Relaxed crystal structures

LaAuSi (P-6m2), relaxed in r2SCAN:
{"group": "P-6m2", "cell": {"a": 4.337, "c": 4.321}, "sites": [["La", "1a", 0, 0, 0], ["Au", "1d", "1/3", "2/3", 0.5], ["Si", "1f", "2/3", "1/3", 0.5]]}

LaAuGe (P-6m2), relaxed in r2SCAN:
{"group": "P-6m2", "cell": {"a": 4.435, "c": 4.251}, "sites": [["La", "1a", 0, 0, 0], ["Au", "1d", "1/3", "2/3", 0.5], ["Ge", "1f", "2/3", "1/3", 0.5]]}

LaAuSi (I41md), relaxed in r2SCAN:
{"group": "I4_1md", "cell": {"a": 4.314, "c": 15.068}, "sites": [["La", "4a", 0, 0, 0], ["Au", "4a", 0, 0, 0.5855], ["Si", "4a", 0, 0, 0.4177]]}

LaAuSi (Pmmm), relaxed in r2SCAN:
{"group": "Pmmm", "cell": {"a": 4.353, "b": 7.573, "c": 4.247}, "sites": [["La", "1b", 0.5, 0, 0], ["La", "1e", 0, 0.5, 0], ["Si", "2n", 0, 0.1586, 0.5], ["Au", "2p", 0.5, 0.3173, 0.5]]}

LaAuSi (P213), relaxed in r2SCAN:
{"group": "P2_13", "cell": {"a": 6.578}, "sites": [["La", "4a", 0.0902, 0.0902, 0.0902], ["Au", "4a", 0.4081, 0.4081, 0.4081], ["Si", "4a", 0.8097, 0.8097, 0.8097]]}

LaAuGe (P213), relaxed in r2SCAN:
{"group": "P2_13", "cell": {"a": 6.714}, "sites": [["La", "4a", 0.0709, 0.0709, 0.0709], ["Au", "4a", 0.4242, 0.4242, 0.4242], ["Ge", "4a", 0.7989, 0.7989, 0.7989]]}

LaAuSi (P63/mmc), relaxed in r2SCAN:
{"group": "P6_3/mmc", "cell": {"a": 4.361, "c": 17.066}, "sites": [["La", "2a", 0, 0, 0], ["La", "2b", 0, 0, 0.25], ["Au", "4f", "1/3", "2/3", 0.1259], ["Si", "4f", "1/3", "2/3", 0.6237]]}

LaAuSi (Imma), relaxed in r2SCAN:
{"group": "Imma", "cell": {"a": 3.943, "b": 4.554, "c": 15.535}, "sites": [["La", "4e", 0, 0.25, 0.6344], ["Au", "4e", 0, 0.25, 0.049], ["Si", "4e", 0, 0.25, 0.2088]]}

LaAuSi (I-4m2), relaxed in r2SCAN:
{"group": "I-4m2", "cell": {"a": 4.305, "c": 15.188}, "sites": [["La", "2a", 0, 0, 0], ["La", "2c", 0, 0.5, 0.25], ["Si", "4e", 0, 0, 0.4209], ["Au", "4f", 0, 0.5, 0.6601]]}

LaAuGe (I41md), relaxed in r2SCAN:
{"group": "I4_1md", "cell": {"a": 4.33, "c": 15.498}, "sites": [["La", "4a", 0, 0, 0], ["Au", "4a", 0, 0, 0.5841], ["Ge", "4a", 0, 0, 0.4186]]}
